Relaxed structures from a DFT study of N on O's site in MgO (Fm-3m)

They can include metastable forms, forms that only their symmetry keeps from distorting, and reference structures, such as a clean host or a free molecule. Many lattices were held, and may come from another functional. Learned potentials proposed many of the starting structures, and made any amorphous part.

A supercell with the defect (80 Mg, 1 N and 79 O atoms, net moment 1 μB), relaxed in HSE06:
160
Lattice="4.2038 8.4076 -8.4076 8.4076 8.4076 4.2038 8.4076 -8.4076 4.2038" pbc="T T T"
Mg 4.201 6.308 -6.306
O 6.302 6.31 -6.311
Mg 6.303 8.409 -6.306
Mg 8.405 10.507 -6.305
O 8.4 12.603 -6.304
Mg 12.581 0.027 -4.17
O 8.405 2.103 -4.205
Mg 10.507 2.105 -4.2
O 12.611 2.129 -4.177
O 2.104 4.207 -4.206
Mg 4.206 4.207 -4.207
O 6.306 4.207 -4.208
Mg 8.407 4.203 -4.208
O 10.508 4.206 -4.205
Mg 12.613 4.212 -4.195
O 4.204 6.308 -4.206
Mg 6.305 6.307 -4.207
O 8.407 6.305 -4.209
Mg 10.51 6.305 -4.207
O 6.306 8.408 -4.204
Mg 8.408 8.406 -4.206
O 10.511 8.407 -4.207
O 8.408 10.507 -4.202
Mg 10.51 10.509 -4.204
O 10.508 12.608 -4.202
Mg 6.305 0 -2.1
O 8.399 -0.001 -2.094
Mg 10.498 0.001 -2.093
O 12.607 0.003 -2.096
O 2.129 2.129 -2.103
Mg 4.213 2.113 -2.104
O 6.306 2.103 -2.103
Mg 8.406 2.101 -2.102
O 10.507 2.104 -2.096
Mg 12.611 2.111 -2.093
O 14.713 2.1 -2.099
O 4.211 4.211 -2.104
Mg 6.307 4.206 -2.104
O 8.407 4.198 -2.11
Mg 10.51 4.204 -2.102
O 12.612 4.209 -2.095
Mg 14.712 4.202 -2.1
O 6.306 6.307 -2.106
Mg 8.409 6.296 -2.111
O 10.513 6.303 -2.108
Mg 12.613 6.306 -2.102
O 14.713 6.304 -2.101
Mg 16.807 6.295 -2.1
Mg 6.309 8.406 -2.102
O 8.412 8.404 -2.109
Mg 10.521 8.407 -2.111
O 12.62 8.408 -2.11
Mg 14.715 8.407 -2.104
O 16.809 8.403 -2.098
Mg 8.41 10.508 -2.101
O 10.512 10.511 -2.105
Mg 12.614 10.512 -2.105
O 14.715 10.511 -2.105
Mg 10.51 12.611 -2.102
O 12.612 12.615 -2.106
Mg 14.713 12.615 -2.107
Mg 6.305 -2.102 0.001
O 8.407 -2.102 0.002
Mg 10.509 -2.102 0
O 2.091 0.007 -0.011
Mg 4.203 0.002 -0.001
O 6.303 0 0.001
Mg 8.405 0 0.002
O 10.508 0 0.003
Mg 12.611 0.001 0.002
Mg 2.103 2.107 0.001
O 4.205 2.101 0.001
Mg 6.305 2.101 0
O 8.406 2.101 0.001
Mg 10.509 2.102 0.003
O 12.612 2.102 0.004
Mg 14.714 2.1 0.003
Mg 4.204 4.204 0
O 6.303 4.199 -0.003
Mg 8.407 4.196 -0.009
O 10.511 4.202 0.001
Mg 12.612 4.205 0.003
O 14.713 4.201 0.004
Mg 16.813 4.201 0.003
Mg 6.305 6.301 -0.001
O 8.408 6.279 -0.028
Mg 10.512 6.303 -0.004
O 12.615 6.305 0.001
Mg 14.713 6.303 0.003
O 16.809 6.301 0.005
Mg 18.911 6.303 0.003
Mg 8.438 8.38 -0.034
O 10.538 8.408 -0.028
Mg 12.621 8.409 -0.01
O 14.713 8.408 0
Mg 16.806 8.407 0.01
O 18.889 8.407 0.028
Mg 10.516 10.513 -0.003
O 12.618 10.514 -0.005
Mg 14.714 10.513 -0.003
Mg 6.307 -4.203 2.103
O 8.412 -4.198 2.105
Mg 10.52 -4.195 2.102
Mg 4.201 -2.101 2.098
O 6.305 -2.102 2.1
Mg 8.409 -2.101 2.102
O 10.512 -2.1 2.101
Mg 12.614 -2.1 2.101
O 4.2 0 2.099
Mg 6.304 -0.001 2.101
O 8.408 0 2.102
Mg 10.511 0.001 2.102
O 12.615 0 2.104
O 6.304 2.099 2.102
Mg 8.407 2.101 2.101
O 10.511 2.102 2.103
Mg 12.615 2.101 2.106
O 14.717 2.098 2.107
Mg 6.295 4.195 2.102
O 8.404 4.198 2.099
Mg 10.509 4.204 2.101
O 12.611 4.204 2.104
Mg 14.714 4.2 2.107
O 16.815 4.201 2.105
O 6.278 6.278 2.103
Mg 8.38 6.274 2.076
O 10.503 6.314 2.095
Mg 12.612 6.306 2.101
O 14.712 6.304 2.105
Mg 16.812 6.303 2.105
O 18.915 6.304 2.105
N 8.407 8.408 2.101
Mg 10.545 8.436 2.072
O 12.617 8.412 2.098
O 10.512 -4.199 4.206
O 8.409 -2.101 4.203
Mg 10.511 -2.101 4.203
O 12.61 -2.102 4.202
Mg 8.411 0 4.201
O 10.512 0 4.202
Mg 12.613 -0.002 4.205
O 14.724 -0.007 4.214
O 8.408 2.102 4.202
Mg 10.511 2.102 4.203
O 12.615 2.099 4.207
Mg 14.726 2.091 4.216
O 16.823 2.095 4.21
Mg 8.405 4.204 4.202
O 10.507 4.207 4.2
Mg 12.611 4.204 4.204
O 14.716 4.201 4.208
Mg 16.817 4.203 4.205
O 8.4 6.313 4.197
Mg 10.498 6.317 4.192
O 12.608 6.309 4.2
Mg 14.678 -0.028 6.336
Mg 12.611 2.102 6.306
O 14.72 2.094 6.313
Mg 16.843 2.134 6.332
O 12.612 4.203 6.303
